Relaxed structures from a DFT study of one Bi atom on free-standing monolayer h-BN with a 21.8° tilt boundary of pentagons and heptagons, with N-N bonds

They can include metastable forms and reference structures, such as a clean host or a free molecule. Learned potentials proposed many of the starting structures, and made any amorphous part.

A slab (B48BiN48, net moment 1 μB), relaxed in r2SCAN+rVV10:
97
Lattice="13.253 0 0 0 19.338 0 0 0 14" pbc="T T F"
N 2.886 19.327 5.185
N 9.516 19.327 5.224
B 3.748 1.097 5.322
B 3.749 18.22 5.321
N 5.125 0.704 5.36
N 11.751 0.704 5.406
B 10.378 1.096 5.357
B 10.378 18.221 5.357
N 5.125 18.612 5.36
N 11.751 18.613 5.406
B 1.494 19.327 5.473
B 8.121 19.327 5.481
N 0.926 1.349 5.641
N 7.551 1.35 5.636
B 6.142 1.671 5.621
B 12.769 1.671 5.639
N 3.259 2.383 5.573
N 9.886 2.384 5.591
N 3.259 16.934 5.573
N 9.886 16.933 5.591
B 6.141 17.645 5.621
B 12.769 17.646 5.638
N 0.926 17.968 5.641
N 7.551 17.967 5.637
B 1.834 2.509 5.735
B 8.46 2.509 5.739
B 1.834 16.808 5.735
B 8.46 16.807 5.739
N 5.647 3.045 5.827
N 12.274 3.045 5.839
N 5.647 16.272 5.827
N 12.274 16.271 5.839
B 4.234 3.39 5.862
B 10.861 3.392 5.872
B 4.234 15.926 5.862
B 10.861 15.925 5.872
N 1.365 3.841 6.03
N 7.99 3.842 6.027
N 1.365 15.476 6.029
N 7.99 15.475 6.027
B 6.578 4.118 6.083
B 13.206 4.118 6.088
B 6.578 15.199 6.083
B 13.206 15.199 6.088
N 3.754 4.704 6.197
N 10.38 4.706 6.199
N 3.754 14.613 6.197
N 10.38 14.61 6.198
B 2.318 4.907 6.269
B 8.944 4.908 6.268
B 2.318 14.41 6.269
B 8.944 14.409 6.268
N 6.11 5.458 6.378
N 12.737 5.459 6.381
B 4.704 5.769 6.441
B 11.331 5.77 6.442
B 4.704 13.548 6.44
B 11.331 13.547 6.441
N 6.11 13.859 6.378
N 12.737 13.858 6.38
N 1.839 6.215 6.622
N 8.465 6.216 6.62
N 1.839 13.102 6.621
N 8.465 13.101 6.62
B 0.418 6.514 6.666
B 7.043 6.513 6.664
N 4.241 7.107 6.74
N 10.867 7.109 6.74
N 4.241 12.209 6.739
N 10.867 12.208 6.74
B 0.418 12.803 6.666
B 7.043 12.803 6.664
B 2.813 7.239 6.905
B 9.439 7.24 6.905
B 5.15 8.251 6.922
B 11.777 8.252 6.924
B 5.15 11.066 6.922
B 11.777 11.065 6.924
B 2.813 12.078 6.905
B 9.439 12.077 6.904
N 6.56 7.866 6.957
N 13.187 7.866 6.958
N 6.56 11.451 6.957
N 13.187 11.451 6.958
N 4.601 9.658 7.054
N 11.228 9.658 7.056
N 2.329 8.482 7.339
N 8.954 8.483 7.339
B 0.93 8.829 7.279
B 7.556 8.829 7.277
B 3.16 9.658 7.282
B 9.787 9.658 7.282
B 0.93 10.488 7.278
B 7.556 10.488 7.277
N 2.329 10.834 7.339
N 8.954 10.834 7.339
Bi 4.723 0.015 8.815

A slab (B48BiN48, net moment 1 μB), relaxed in r2SCAN+rVV10:
97
Lattice="13.253 0 0 0 19.338 0 0 0 14" pbc="T T F"
N 9.565 -0.001 5.144
N 2.941 -0.001 5.192
N 11.804 0.714 5.324
B 3.804 1.106 5.319
B 10.429 1.107 5.279
B 3.804 18.232 5.329
B 10.429 18.23 5.286
N 11.804 18.623 5.328
B 8.174 0 5.435
N 5.177 0.714 5.369
N 5.177 18.624 5.375
B 1.546 0 5.45
N 3.311 2.394 5.549
N 9.938 2.394 5.526
N 9.938 16.944 5.541
N 0.976 1.36 5.601
N 7.606 1.36 5.599
B 6.195 1.681 5.598
B 12.819 1.681 5.581
N 3.311 16.945 5.569
B 6.195 17.657 5.609
B 12.819 17.657 5.592
N 0.976 17.979 5.612
N 7.606 17.979 5.608
B 1.886 2.52 5.698
B 8.514 2.52 5.69
B 1.885 16.82 5.716
B 8.514 16.819 5.705
N 5.7 3.057 5.794
N 12.325 3.056 5.785
B 4.287 3.403 5.827
B 10.913 3.402 5.817
B 4.287 15.937 5.85
B 10.913 15.938 5.836
N 5.7 16.283 5.815
N 12.325 16.284 5.803
N 1.416 3.854 5.982
N 8.044 3.852 5.984
B 0.004 4.129 6.039
B 6.632 4.13 6.043
N 1.416 15.487 6.006
N 8.044 15.488 6.005
B 0.004 15.211 6.061
B 6.632 15.211 6.065
N 3.806 4.718 6.152
N 10.432 4.716 6.151
B 2.37 4.92 6.222
B 8.997 4.919 6.223
B 2.37 14.421 6.247
B 8.997 14.422 6.245
N 3.806 14.623 6.178
N 10.432 14.625 6.173
N 6.163 5.47 6.335
N 12.788 5.47 6.333
B 4.757 5.782 6.396
B 11.383 5.78 6.396
B 4.757 13.559 6.419
B 11.383 13.56 6.417
N 6.163 13.87 6.358
N 12.788 13.871 6.355
N 1.89 6.228 6.574
N 8.518 6.227 6.576
B 0.469 6.525 6.619
B 7.096 6.525 6.621
B 0.469 12.815 6.64
B 7.096 12.815 6.641
N 1.89 13.113 6.597
N 8.518 13.114 6.598
N 4.293 7.12 6.697
N 10.919 7.119 6.697
N 4.293 12.22 6.715
N 10.919 12.221 6.713
B 9.492 7.25 6.862
B 2.865 7.251 6.861
N 6.612 7.877 6.917
N 13.238 7.877 6.915
B 5.203 8.262 6.884
B 11.829 8.262 6.883
B 5.203 11.076 6.894
B 11.829 11.077 6.893
N 6.612 11.462 6.93
N 13.238 11.462 6.929
B 2.865 12.088 6.879
B 9.492 12.089 6.878
N 4.654 9.669 7.021
N 11.28 9.669 7.02
B 0.982 8.838 7.239
B 7.609 8.838 7.24
B 3.212 9.668 7.247
B 9.839 9.668 7.247
B 0.982 10.498 7.246
B 7.609 10.498 7.247
N 2.38 8.492 7.299
N 9.007 8.492 7.299
N 2.38 10.844 7.309
N 9.007 10.844 7.309
Bi 10.705 19.323 8.856

A slab (B48BiN48, net moment 1 μB), relaxed in r2SCAN+rVV10:
97
Lattice="13.253 0 0 0 19.338 0 0 0 14" pbc="T T F"
N 9.578 -0.001 5.143
N 2.954 -0.001 5.188
N 11.817 0.714 5.32
B 3.817 1.106 5.318
B 10.442 1.107 5.277
B 3.817 18.231 5.323
B 10.442 18.23 5.283
N 11.817 18.623 5.323
B 1.56 0 5.446
B 8.188 0 5.433
N 5.19 0.714 5.367
N 5.19 18.623 5.37
N 9.952 2.394 5.526
N 9.952 16.944 5.537
N 0.99 1.36 5.599
N 7.619 1.359 5.599
B 6.208 1.681 5.598
B 12.833 1.681 5.579
N 3.325 2.394 5.55
N 3.325 16.944 5.561
B 6.209 17.657 5.604
B 12.833 17.657 5.586
N 0.99 17.978 5.605
N 7.619 17.978 5.605
B 1.899 2.52 5.698
B 8.527 2.519 5.691
B 1.899 16.819 5.708
B 8.527 16.819 5.7
N 5.713 3.056 5.797
N 12.339 3.055 5.785
B 4.301 3.402 5.829
B 10.926 3.401 5.818
B 4.301 15.936 5.841
B 10.926 15.937 5.829
N 5.713 16.282 5.808
N 12.339 16.283 5.796
N 1.429 3.853 5.985
N 8.057 3.852 5.986
B 0.017 4.128 6.041
B 6.645 4.129 6.045
N 1.429 15.486 5.997
N 8.057 15.487 5.998
B 0.017 15.21 6.053
B 6.645 15.21 6.057
N 3.819 4.717 6.155
N 10.446 4.715 6.153
B 2.383 4.919 6.225
B 9.01 4.918 6.225
B 2.383 14.42 6.238
B 9.01 14.421 6.238
N 3.819 14.622 6.169
N 10.446 14.624 6.166
N 6.176 5.469 6.338
N 12.802 5.469 6.335
N 12.802 13.87 6.348
B 4.77 5.781 6.399
B 11.396 5.779 6.398
B 4.771 13.558 6.411
B 11.396 13.559 6.41
N 6.176 13.869 6.35
N 1.904 6.227 6.577
N 8.531 6.226 6.579
B 0.483 6.524 6.621
B 7.11 6.524 6.624
B 0.483 12.814 6.632
B 7.11 12.814 6.634
N 1.904 13.112 6.589
N 8.531 13.113 6.591
N 4.306 7.119 6.698
N 10.933 7.118 6.698
N 4.306 12.219 6.708
N 10.933 12.22 6.707
B 2.878 7.25 6.862
B 9.505 7.249 6.863
N -0.001 7.876 6.916
N 6.626 7.876 6.918
B 5.216 8.262 6.884
B 11.842 8.261 6.883
B 5.216 11.076 6.889
B 11.842 11.076 6.888
N -0.001 11.461 6.923
N 6.626 11.461 6.925
B 2.878 12.088 6.872
B 9.505 12.088 6.872
N 4.667 9.668 7.019
N 11.293 9.668 7.017
B 0.995 8.838 7.238
B 7.622 8.838 7.239
B 3.226 9.668 7.245
B 9.852 9.668 7.244
B 0.995 10.498 7.242
B 7.622 10.498 7.243
N 2.394 8.492 7.299
N 9.021 8.492 7.299
N 2.394 10.844 7.304
N 9.021 10.844 7.304
Bi 10.811 0.012 8.857

A slab (B48BiN48, net moment 1 μB), relaxed in r2SCAN+rVV10:
97
Lattice="13.253 0 0 0 19.338 0 0 0 14" pbc="T T F"
Bi 11.904 18.241 4.692
B 10.395 18.207 7.012
N 9.543 0.004 7.113
N 11.822 18.628 7.11
N 2.926 0.002 7.192
N 5.164 0.719 7.348
B 3.791 1.112 7.29
N 11.784 0.695 7.405
B 10.402 1.076 7.404
N 9.924 16.941 7.439
B 3.789 18.24 7.361
N 5.161 18.63 7.394
B 8.161 19.331 7.438
B 1.535 0.007 7.454
N 3.298 2.403 7.514
B 12.825 17.64 7.543
N 0.964 1.364 7.592
B 6.181 1.677 7.624
B 12.81 1.671 7.635
N 3.296 16.96 7.634
B 6.182 17.661 7.606
N 7.591 17.973 7.572
N 7.588 1.345 7.676
B 1.875 2.527 7.683
B 8.505 16.82 7.655
N 0.96 17.99 7.667
N 9.925 2.343 7.755
B 8.495 2.492 7.832
N 5.687 3.054 7.817
B 4.275 3.406 7.821
B 10.891 15.945 7.778
N 5.685 16.29 7.828
N 12.313 16.289 7.764
B 1.874 16.832 7.773
N 12.312 3.03 7.901
B 4.274 15.948 7.888
B 10.898 3.365 7.983
N 1.403 3.852 7.997
N 1.401 15.497 8.037
N 8.034 15.495 7.99
N 8.028 3.832 8.092
B 6.617 4.121 8.097
B 13.244 4.115 8.106
B 6.621 15.219 8.066
B 13.245 15.215 8.058
N 3.792 4.719 8.155
B 2.357 4.92 8.23
B 8.983 14.429 8.226
N 3.792 14.632 8.208
N 10.42 14.638 8.153
N 10.419 4.688 8.28
B 8.982 4.898 8.33
B 2.357 14.429 8.272
N 6.149 5.466 8.372
N 12.774 5.455 8.399
B 4.744 5.781 8.411
B 4.745 13.567 8.432
B 11.368 13.57 8.403
N 6.151 13.878 8.362
N 12.775 13.878 8.35
B 11.369 5.764 8.477
N 1.877 6.226 8.588
N 8.503 6.216 8.643
B 0.456 6.52 8.648
B 0.455 12.821 8.639
B 7.085 12.821 8.632
N 1.876 13.119 8.606
N 8.506 13.12 8.582
B 7.082 6.52 8.663
N 4.28 7.121 8.704
N 10.906 7.11 8.746
N 4.28 12.226 8.721
N 10.907 12.229 8.699
B 9.478 7.245 8.905
B 2.852 7.252 8.865
N 6.599 7.877 8.937
N 13.225 7.876 8.927
B 5.189 8.264 8.892
B 11.815 8.26 8.901
B 5.19 11.081 8.892
B 11.815 11.082 8.884
N 6.6 11.467 8.92
N 13.224 11.467 8.924
B 2.852 12.093 8.881
B 9.479 12.095 8.859
N 4.641 9.672 9.021
N 11.267 9.672 9.018
B 0.968 8.842 9.235
B 7.595 8.844 9.244
B 3.199 9.672 9.242
B 9.826 9.673 9.24
B 0.968 10.502 9.237
B 7.596 10.503 9.232
N 2.367 8.496 9.295
N 8.993 8.499 9.308
N 2.366 10.846 9.301
N 8.995 10.849 9.288

A slab (B48BiN48, net moment 1 μB), relaxed in r2SCAN+rVV10:
97
Lattice="13.253 0 0 0 19.338 0 0 0 14" pbc="T T F"
Bi 0.015 19.263 4.337
N 2.936 19.327 7.54
N 9.566 19.327 7.541
N 5.173 0.704 7.711
N 11.8 0.703 7.74
B 3.799 1.096 7.666
B 10.427 1.096 7.677
B 3.799 18.22 7.669
B 10.427 18.221 7.681
N 5.173 18.612 7.712
N 11.8 18.614 7.743
B 1.542 19.327 7.809
B 8.169 19.327 7.797
B 6.19 1.672 7.942
N 3.308 2.385 7.901
N 9.935 2.385 7.902
N 3.308 16.932 7.906
N 9.935 16.932 7.909
B 6.19 17.644 7.945
N 0.975 1.35 7.974
N 7.601 1.351 7.95
B 12.818 1.672 7.965
B 8.509 2.511 8.046
B 12.818 17.644 7.97
N 0.975 17.966 7.977
N 7.601 17.966 7.954
B 1.884 2.511 8.058
N 5.696 3.048 8.14
N 5.696 16.269 8.146
B 1.884 16.806 8.063
B 8.509 16.806 8.052
N 12.323 3.048 8.154
B 4.284 3.394 8.176
B 10.91 3.394 8.182
B 4.284 15.923 8.182
B 10.91 15.923 8.19
N 12.323 16.27 8.162
N 1.414 3.845 8.342
N 8.04 3.845 8.331
N 1.414 15.472 8.348
N 8.04 15.472 8.338
B 0.002 4.122 8.399
B 6.628 4.122 8.389
B 0.002 15.196 8.407
B 6.628 15.195 8.395
N 3.803 4.709 8.504
N 10.429 4.709 8.504
N 3.803 14.608 8.511
N 10.429 14.608 8.513
B 2.367 4.911 8.577
B 8.993 4.911 8.572
B 2.367 14.406 8.584
B 8.993 14.406 8.58
N 6.159 5.462 8.683
N 12.786 5.462 8.689
B 4.754 5.773 8.747
B 11.38 5.773 8.75
N 6.159 13.855 8.69
N 12.786 13.855 8.697
B 4.754 13.544 8.753
B 11.38 13.544 8.757
N 1.888 6.219 8.931
N 8.514 6.219 8.927
N 1.888 13.098 8.937
N 8.514 13.098 8.934
B 0.467 6.516 8.977
B 7.093 6.516 8.972
B 0.467 12.801 8.983
B 7.093 12.801 8.978
N 4.29 7.11 9.05
N 10.916 7.11 9.051
N 4.29 12.206 9.055
N 10.916 12.206 9.057
B 2.862 7.241 9.218
B 9.488 7.241 9.216
B 5.199 8.252 9.237
B 11.826 8.252 9.239
B 5.199 11.064 9.24
B 11.826 11.064 9.242
B 2.862 12.076 9.223
B 9.488 12.076 9.222
N 6.609 7.867 9.27
N 13.236 7.868 9.274
N 6.609 11.449 9.274
N 13.236 11.449 9.278
N 4.65 9.658 9.373
N 11.276 9.658 9.375
B 0.979 8.828 9.599
B 7.605 8.828 9.596
B 3.209 9.658 9.603
B 9.835 9.658 9.603
B 0.979 10.488 9.601
B 7.605 10.488 9.598
N 2.378 8.482 9.659
N 9.004 8.482 9.657
N 2.378 10.834 9.663
N 9.004 10.834 9.661

A slab (B48BiN48, net moment 1 μB), relaxed in r2SCAN+rVV10:
97
Lattice="13.253 0 0 0 19.338 0 0 0 14" pbc="T T F"
Bi 0.108 19.32 4.339
N 2.926 0 7.542
N 9.556 0 7.539
N 5.163 0.714 7.711
N 11.79 0.714 7.736
B 3.789 1.107 7.667
B 10.418 1.107 7.674
B 3.789 18.231 7.67
B 10.417 18.231 7.678
N 5.163 18.623 7.713
N 11.79 18.624 7.739
B 1.532 0 7.81
B 8.16 0 7.796
N 7.591 1.362 7.949
B 6.181 1.683 7.941
N 3.298 2.395 7.9
N 9.925 2.396 7.899
N 3.298 16.943 7.907
N 9.925 16.943 7.908
B 6.181 17.655 7.946
N 0.965 1.361 7.973
B 12.808 1.683 7.963
B 8.499 2.522 8.044
B 12.808 17.655 7.968
N 0.965 17.977 7.978
N 7.591 17.977 7.953
B 1.873 2.522 8.057
N 5.686 3.059 8.138
N 5.686 16.28 8.147
B 1.873 16.817 8.064
B 8.499 16.816 8.052
N 12.313 3.059 8.152
B 4.274 3.405 8.174
B 10.9 3.405 8.178
B 4.274 15.934 8.183
B 10.9 15.934 8.188
N 12.313 16.28 8.16
N 1.403 3.856 8.339
N 8.03 3.857 8.328
N 1.404 15.483 8.349
N 8.03 15.483 8.338
B 6.618 4.133 8.385
B 13.245 4.133 8.396
B 6.618 15.206 8.395
B 13.245 15.207 8.406
N 3.793 4.72 8.5
N 10.419 4.721 8.501
N 3.793 14.619 8.511
N 10.419 14.619 8.512
B 2.357 4.922 8.574
B 8.983 4.923 8.569
B 2.357 14.417 8.585
B 8.983 14.417 8.579
N 6.149 5.473 8.679
N 12.776 5.473 8.686
B 4.744 5.784 8.743
B 11.37 5.784 8.746
N 6.149 13.866 8.689
N 12.776 13.866 8.696
B 4.744 13.555 8.753
B 11.37 13.555 8.756
N 1.878 6.23 8.927
N 8.504 6.23 8.923
N 1.878 13.109 8.937
N 8.504 13.109 8.933
B 0.457 6.527 8.973
B 7.083 6.527 8.968
N 4.28 7.121 9.047
N 10.906 7.122 9.048
B 0.457 12.811 8.982
B 7.083 12.811 8.977
N 4.28 12.217 9.055
N 10.906 12.217 9.056
B 2.852 7.252 9.214
B 9.478 7.252 9.213
B 5.189 8.263 9.234
B 11.816 8.263 9.236
B 5.189 11.075 9.238
B 11.816 11.075 9.241
B 2.852 12.086 9.222
B 9.478 12.086 9.22
N 6.599 7.878 9.267
N 13.226 7.879 9.271
N 6.599 11.46 9.272
N 13.226 11.46 9.277
N 4.64 9.669 9.371
N 11.266 9.669 9.373
B 0.969 8.839 9.596
B 7.595 8.839 9.593
B 3.2 9.669 9.601
B 9.825 9.669 9.6
B 0.969 10.498 9.6
B 7.595 10.498 9.596
N 2.368 8.493 9.657
N 8.994 8.493 9.655
N 2.368 10.844 9.661
N 8.994 10.844 9.659

A slab (B48BiN48, net moment 1 μB), relaxed in r2SCAN+rVV10:
97
Lattice="13.253 0 0 0 19.338 0 0 0 14" pbc="T T F"
Bi 12.376 19.332 4.742
N 11.778 1.334 6.268
N 11.778 18.001 6.275
N 9.631 -0.001 6.738
B 10.443 1.215 6.8
B 10.443 18.122 6.806
N 2.901 -0.001 6.999
B 1.47 -0.001 7.116
B 12.766 1.899 7.126
B 12.766 17.438 7.134
B 8.247 0 7.23
N 5.157 0.714 7.217
B 3.776 1.104 7.156
N 0.905 1.404 7.241
N 0.906 17.933 7.245
B 3.776 18.232 7.155
N 5.157 18.623 7.216
N 3.287 2.393 7.409
N 3.288 16.943 7.41
N 7.624 1.331 7.484
B 6.198 1.654 7.489
N 9.944 2.332 7.549
B 1.852 2.526 7.526
B 1.853 16.812 7.531
B 6.199 17.684 7.492
N 7.624 18.007 7.488
N 9.944 17.007 7.559
B 8.523 2.473 7.71
N 5.695 3.027 7.736
N 5.695 16.311 7.741
B 8.523 16.866 7.718
N 12.309 3.084 7.841
B 4.276 3.381 7.751
B 4.276 15.957 7.756
B 10.891 3.367 7.898
N 1.402 3.842 7.938
N 1.403 15.496 7.948
B 10.891 15.972 7.91
N 12.31 16.256 7.854
N 8.04 3.796 8.062
B 6.627 4.088 8.052
B 13.249 4.123 8.119
N 3.798 4.694 8.11
N 3.798 14.645 8.118
B 13.25 15.217 8.131
B 6.627 15.251 8.061
N 8.04 15.543 8.073
B 2.361 4.899 8.202
B 2.361 14.44 8.213
N 10.414 4.664 8.301
B 8.98 4.87 8.334
N 6.156 5.436 8.336
N 6.156 13.903 8.345
B 8.981 14.47 8.346
N 10.414 14.676 8.315
B 4.75 5.756 8.367
B 4.75 13.582 8.376
N 12.779 5.444 8.472
B 11.369 5.739 8.531
B 11.369 13.601 8.543
N 12.78 13.896 8.486
N 1.885 6.204 8.59
N 8.503 6.191 8.643
B 7.083 6.497 8.631
B 7.083 12.842 8.64
N 1.885 13.135 8.602
B 0.463 6.508 8.685
N 4.286 7.103 8.652
N 4.286 12.236 8.661
B 0.463 12.831 8.697
N 8.503 13.148 8.655
N 10.908 7.091 8.785
B 2.86 7.237 8.83
B 5.194 8.252 8.827
B 5.194 11.086 8.832
B 2.861 12.101 8.84
N 10.908 12.248 8.794
B 9.475 7.228 8.902
N 6.599 7.862 8.874
B 11.817 8.249 8.931
N 4.65 9.669 8.947
B 11.817 11.09 8.937
N 6.6 11.477 8.88
B 9.475 12.111 8.91
N 13.23 7.867 8.95
N 11.27 9.669 9.038
N 13.231 11.472 8.959
N 2.38 8.492 9.239
B 0.981 8.839 9.215
B 7.59 8.838 9.17
B 3.211 9.669 9.175
B 9.822 9.669 9.217
B 0.981 10.499 9.219
B 7.59 10.5 9.173
N 2.381 10.845 9.247
N 8.986 8.495 9.253
N 8.986 10.843 9.258

A slab (B48BiN48, net moment 1 μB), relaxed in r2SCAN+rVV10:
97
Lattice="13.253 0 0 0 19.338 0 0 0 14" pbc="T T F"
N 9.015 10.842 4.74
N 2.409 8.491 4.782
N 9.015 8.493 4.767
B 1.01 8.838 4.801
B 7.619 8.837 4.848
B 3.24 9.668 4.836
B 9.85 9.668 4.792
B 1.011 10.498 4.781
B 7.619 10.498 4.83
N 2.41 10.843 4.752
N 11.299 9.669 4.97
N 0.006 11.472 5.033
B 9.504 7.228 5.123
N 0.006 7.868 5.071
B 11.846 8.249 5.086
N 4.679 9.669 5.066
B 11.846 11.091 5.06
N 6.629 11.477 5.118
B 9.504 12.112 5.081
N 10.937 7.093 5.239
B 2.889 7.238 5.197
N 6.628 7.863 5.151
B 5.222 8.253 5.195
B 5.223 11.086 5.171
B 2.89 12.102 5.152
N 10.937 12.249 5.196
B 0.492 6.51 5.342
N 4.315 12.236 5.334
B 0.492 12.833 5.289
N 8.532 13.15 5.333
N 1.913 6.207 5.441
N 8.531 6.193 5.385
B 7.112 6.499 5.396
N 4.315 7.105 5.375
B 7.112 12.843 5.351
N 1.914 13.137 5.384
B 11.398 13.604 5.44
B 11.398 5.74 5.495
N 12.809 13.899 5.496
N 12.808 5.445 5.555
B 4.779 13.584 5.613
N 6.185 13.905 5.644
B 9.009 14.472 5.639
N 10.443 4.666 5.724
B 9.009 4.871 5.692
N 6.185 5.438 5.692
B 4.779 5.759 5.661
N 10.443 14.679 5.666
B 2.39 4.902 5.827
B 2.39 14.442 5.771
B 0.026 15.22 5.849
B 0.025 4.124 5.906
N 3.827 4.696 5.92
N 3.827 14.647 5.866
B 6.656 15.253 5.927
N 8.069 15.545 5.913
N 8.069 3.798 5.96
B 6.656 4.089 5.972
N 1.431 15.498 6.034
B 10.92 3.368 6.124
N 1.431 3.844 6.088
B 10.92 15.975 6.07
N 12.338 16.259 6.126
N 12.338 3.084 6.18
B 4.305 15.958 6.229
N 5.724 16.312 6.246
B 8.552 2.473 6.307
N 5.724 3.028 6.286
B 4.305 3.382 6.274
B 8.552 16.867 6.271
N 9.974 17.008 6.426
N 7.653 1.33 6.527
B 6.227 1.653 6.524
N 9.973 2.332 6.469
B 1.881 2.526 6.494
B 1.882 16.812 6.454
B 6.227 17.683 6.502
N 7.653 18.007 6.508
N 3.316 2.393 6.613
N 3.316 16.944 6.575
N 0.934 17.932 6.746
N 5.186 0.712 6.79
N 0.934 1.401 6.77
B 3.805 18.23 6.837
N 5.186 18.621 6.779
B 8.276 19.335 6.773
B 3.805 1.103 6.855
B 12.794 1.895 6.888
B 12.795 17.437 6.853
B 1.499 19.335 6.884
N 2.93 19.334 7.002
B 10.471 1.21 7.212
B 10.472 18.118 7.187
N 9.66 19.332 7.265
N 11.807 1.326 7.744
N 11.807 17.993 7.717
Bi 12.405 19.313 9.26
